Relaxed structures: P63/mmc Ta2AlC(0001) on P-6m2 NbN(10-10)

12 cells of Ta2AlC(0001) on 11 of NbN(10-10), with [1-210] along [1-219]; the film is strained by +0.2% and −4.9% in the plane and +2.1% along its normal. The learned potential PET-MAD placed the film on the substrate, for up to three pairs of terminations. DFT then relaxed up to 6 Å on each side of the interface, with the rest of the substrate held and the rest of the film rigid, and the same atoms of each slab alone.

The interface (24 Al, 24 C, 55 N, 55 Nb and 48 Ta atoms), relaxed in r2SCAN+rVV10:
206
Lattice="-8.6183 -2.9481 0 5.7455 -8.8442 0 0 0 38.4" pbc="T T F"
Nb -2.873 -8.846 6.79
Nb 0 -8.846 6.79
Nb 2.872 -8.846 6.79
Nb -5.746 -5.898 6.79
Nb -2.873 -5.898 6.79
Nb 0 -5.898 6.79
Nb 2.872 -5.898 6.79
Nb -5.746 -2.95 6.79
Nb -2.873 -2.95 6.79
Nb 0 -2.95 6.79
Nb 0 -0.002 6.79
N -1.439 -10.322 7.632
N -4.311 -7.373 7.632
N -1.439 -7.373 7.632
N 1.434 -7.373 7.632
N 4.307 -7.373 7.632
N -7.184 -4.425 7.632
N -4.311 -4.425 7.632
N -1.439 -4.425 7.632
N 1.434 -4.425 7.632
N -4.311 -1.477 7.632
N -1.439 -1.477 7.632
Nb -2.874 -10.319 9.316
Nb -0.001 -10.319 9.316
Nb -2.874 -7.371 9.316
Nb -0.001 -7.371 9.316
Nb 2.872 -7.371 9.316
Nb -5.747 -4.423 9.316
Nb -2.874 -4.423 9.316
Nb -0.001 -4.423 9.316
Nb 2.872 -4.423 9.316
Nb -2.874 -1.475 9.316
Nb -0.001 -1.475 9.316
N -4.312 -8.845 10.177
N -1.439 -8.845 10.177
N 1.434 -8.845 10.177
N 4.306 -8.845 10.177
N -4.312 -5.897 10.177
N -1.439 -5.897 10.177
N 1.434 -5.897 10.177
N -7.185 -2.949 10.177
N -4.312 -2.949 10.177
N -1.439 -2.949 10.177
N 1.434 -2.949 10.177
Nb -2.873 -8.844 11.881
Nb 0 -8.844 11.881
Nb 2.873 -8.844 11.881
Nb -5.745 -5.896 11.881
Nb -2.873 -5.896 11.881
Nb 0 -5.896 11.881
Nb 2.873 -5.896 11.881
Nb -5.745 -2.948 11.881
Nb -2.873 -2.948 11.881
Nb 0 -2.948 11.881
Nb 0 0 11.881
N -1.436 -10.318 12.732
N -4.309 -7.37 12.732
N -1.436 -7.37 12.732
N 1.436 -7.37 12.732
N 4.309 -7.37 12.732
N -7.182 -4.422 12.732
N -4.309 -4.422 12.732
N -1.436 -4.422 12.732
N 1.436 -4.422 12.732
N -4.309 -1.474 12.732
N -1.436 -1.474 12.732
Nb -2.878 -10.313 14.428
Nb -0.001 -10.319 14.446
Nb -5.746 -7.367 14.421
Nb -2.874 -7.367 14.437
Nb -0.008 -7.379 14.44
Nb 2.863 -7.374 14.429
Nb -5.739 -4.416 14.431
Nb -2.867 -4.413 14.442
Nb 0 -4.423 14.435
Nb -2.876 -1.474 14.447
Nb 0 -1.478 14.428
N -1.451 -8.852 15.316
N 1.416 -8.857 15.297
N -4.325 -8.841 15.265
N 4.284 -8.85 15.277
N -4.303 -5.879 15.264
N -1.435 -5.897 15.301
N 1.427 -5.907 15.263
N -7.168 -2.941 15.28
N -4.295 -2.934 15.298
N -1.424 -2.94 15.313
N 1.45 -2.943 15.267
Nb 5.739 -8.839 16.907
Nb -0.035 -8.874 17.025
Nb -2.917 -8.832 16.998
Nb 2.845 -8.801 17.012
Nb -5.738 -5.899 16.966
Nb -2.871 -5.87 16.999
Nb 0.004 -5.921 16.991
Nb 2.858 -5.884 16.955
Nb -5.732 -2.983 17.016
Nb 0.041 -2.955 16.994
Nb -2.844 -2.918 17.024
N -4.308 -7.301 17.627
N 1.434 -4.479 17.628
N 1.354 -7.414 17.662
N 4.27 -7.364 17.736
N -4.236 -4.37 17.688
N -7.169 -4.421 17.76
N 1.434 -10.297 17.893
N -1.471 -7.385 17.892
N -1.368 -4.412 17.897
N -1.534 -10.393 18.032
N -1.346 -1.417 18.014
Ta -2.775 -11.737 19.615
Ta 1.497 -4.823 19.645
Ta -2.918 -1.14 19.649
Ta 0.041 -10.726 19.668
Ta -2.023 -8.793 19.695
Ta 0.851 -7.748 19.668
Ta -4.28 -6.922 19.652
Ta 3.716 -6.898 19.693
Ta -1.463 -5.903 19.65
Ta -6.49 -4.848 19.698
Ta -3.667 -4.014 19.698
Ta -0.895 -3.017 19.679
C 4.114 -8.57 20.893
C -0.22 -4.604 20.924
C 0.44 -1.655 20.893
C -1.646 -10.473 20.996
C 1.217 -9.46 20.957
C -3.763 -8.52 20.977
C -0.875 -7.527 20.954
C -5.96 -6.541 20.977
C 1.979 -6.521 20.952
C -3.117 -5.591 20.998
C -5.261 -3.603 20.991
C -2.432 -2.671 21.037
Ta 2.435 -8.208 22.234
Ta 0.27 -6.232 22.243
Ta 0.952 -3.289 22.239
Ta -1.19 -1.33 22.247
Ta -3.334 -10.184 22.264
Ta -0.457 -9.194 22.264
Ta -2.593 -7.235 22.268
Ta -4.784 -5.272 22.271
Ta 3.143 -5.258 22.25
Ta -1.894 -4.298 22.267
Ta -6.944 -3.3 22.253
Ta -4.078 -2.306 22.273
Al -2.171 -8.891 24.514
Al 0.702 -7.908 24.514
Al -4.326 -6.926 24.514
Al 3.574 -6.925 24.514
Al -1.453 -5.943 24.514
Al -6.48 -4.96 24.514
Al 1.42 -4.96 24.514
Al -3.607 -3.977 24.514
Al -0.735 -2.995 24.514
Al -5.762 -2.012 24.514
Al -2.889 -1.029 24.514
Al -0.016 -0.047 24.514
Ta -3.347 -10.174 26.77
Ta -0.474 -9.191 26.77
Ta 2.399 -8.209 26.77
Ta -2.628 -7.226 26.77
Ta 0.244 -6.243 26.77
Ta -4.783 -5.261 26.77
Ta 3.117 -5.261 26.77
Ta -1.91 -4.278 26.77
Ta -6.938 -3.295 26.77
Ta 0.962 -3.295 26.77
Ta -4.065 -2.312 26.77
Ta -1.192 -1.33 26.77
C -1.66 -10.491 28.063
C 1.212 -9.509 28.063
C -3.815 -8.526 28.063
C 4.085 -8.526 28.063
C -0.942 -7.543 28.063
C -5.97 -6.561 28.063
C 1.931 -6.561 28.063
C -3.097 -5.578 28.063
C -0.224 -4.595 28.063
C -5.251 -3.612 28.063
C -2.379 -2.63 28.063
C 0.494 -1.647 28.063
Ta -2.128 -8.839 29.345
Ta 0.745 -7.856 29.345
Ta -4.282 -6.873 29.345
Ta 3.618 -6.873 29.345
Ta -1.409 -5.891 29.345
Ta -6.437 -4.908 29.345
Ta 1.463 -4.908 29.345
Ta -3.564 -3.925 29.345
Ta -8.591 -2.942 29.345
Ta -0.691 -2.942 29.345
Ta -5.719 -1.96 29.345
Ta -2.846 -0.977 29.345
Al -3.317 -10.149 31.593
Al -0.444 -9.166 31.593
Al 2.429 -8.183 31.593
Al -2.599 -7.2 31.593
Al 0.274 -6.218 31.593
Al -4.753 -5.235 31.593
Al 3.147 -5.235 31.593
Al -1.88 -4.252 31.593
Al -6.908 -3.27 31.593
Al 0.992 -3.27 31.593
Al -4.035 -2.287 31.593
Al -1.162 -1.304 31.593

The strained slab of P63/mmc Ta2AlC(0001) alone (24 Al, 24 C and 48 Ta atoms), relaxed in r2SCAN+rVV10:
96
Lattice="-8.6183 -2.9481 0 5.7455 -8.8442 0 0 0 25.6" pbc="T T F"
Ta -2.863 -11.777 6.886
Ta 0.01 -10.794 6.886
Ta 2.882 -9.812 6.886
Ta -2.145 -8.829 6.886
Ta 0.728 -7.846 6.886
Ta -4.299 -6.864 6.886
Ta 3.601 -6.864 6.886
Ta -1.427 -5.881 6.886
Ta -6.454 -4.898 6.886
Ta 1.446 -4.898 6.886
Ta -3.581 -3.916 6.886
Ta -0.708 -2.933 6.886
C -1.683 -10.484 8.134
C 1.19 -9.501 8.134
C -3.837 -8.518 8.134
C 4.063 -8.518 8.134
C -0.965 -7.535 8.134
C -5.992 -6.553 8.134
C 1.908 -6.553 8.134
C -3.119 -5.57 8.134
C -0.247 -4.588 8.134
C -5.274 -3.605 8.134
C -2.401 -2.622 8.134
C 0.472 -1.639 8.134
Ta -3.376 -10.174 9.422
Ta -0.503 -9.191 9.422
Ta 2.37 -8.208 9.422
Ta -2.658 -7.226 9.422
Ta 0.215 -6.243 9.422
Ta -4.812 -5.26 9.422
Ta 3.088 -5.26 9.422
Ta -1.94 -4.277 9.422
Ta -6.967 -3.295 9.422
Ta 0.933 -3.295 9.422
Ta -4.094 -2.312 9.422
Ta -1.221 -1.329 9.422
Al -2.205 -8.889 11.69
Al 0.667 -7.907 11.69
Al -4.36 -6.924 11.69
Al 3.54 -6.924 11.69
Al -1.487 -5.941 11.69
Al -6.515 -4.959 11.69
Al 1.386 -4.959 11.69
Al -3.642 -3.976 11.69
Al -0.769 -2.993 11.69
Al -5.796 -2.011 11.69
Al -2.923 -1.028 11.69
Al -0.051 -0.045 11.69
Ta -3.381 -10.173 13.946
Ta -0.508 -9.19 13.946
Ta 2.365 -8.207 13.946
Ta -2.663 -7.224 13.946
Ta 0.21 -6.242 13.946
Ta -4.817 -5.259 13.946
Ta 3.083 -5.259 13.946
Ta -1.945 -4.277 13.946
Ta -6.972 -3.294 13.946
Ta 0.928 -3.294 13.946
Ta -4.099 -2.311 13.946
Ta -1.226 -1.328 13.946
C -1.695 -10.49 15.24
C 1.178 -9.507 15.24
C -3.849 -8.525 15.24
C 4.051 -8.525 15.24
C -0.977 -7.542 15.24
C -6.004 -6.559 15.24
C 1.896 -6.559 15.24
C -3.131 -5.577 15.24
C -0.258 -4.594 15.24
C -5.286 -3.611 15.24
C -2.413 -2.628 15.24
C 0.46 -1.646 15.24
Ta -0.007 -10.803 16.521
Ta 2.865 -9.82 16.521
Ta -2.162 -8.837 16.521
Ta 5.738 -8.837 16.521
Ta 0.711 -7.854 16.521
Ta -4.316 -6.872 16.521
Ta 3.584 -6.872 16.521
Ta -1.444 -5.889 16.521
Ta -6.471 -4.906 16.521
Ta 1.429 -4.907 16.521
Ta -3.598 -3.924 16.521
Ta -0.725 -2.941 16.521
Al -3.351 -10.147 18.769
Al -0.478 -9.164 18.769
Al 2.394 -8.182 18.769
Al -2.633 -7.199 18.769
Al 0.24 -6.216 18.769
Al -4.787 -5.234 18.769
Al 3.112 -5.234 18.769
Al -1.915 -4.251 18.769
Al -6.942 -3.268 18.769
Al 0.958 -3.268 18.769
Al -4.069 -2.286 18.769
Al -1.197 -1.303 18.769
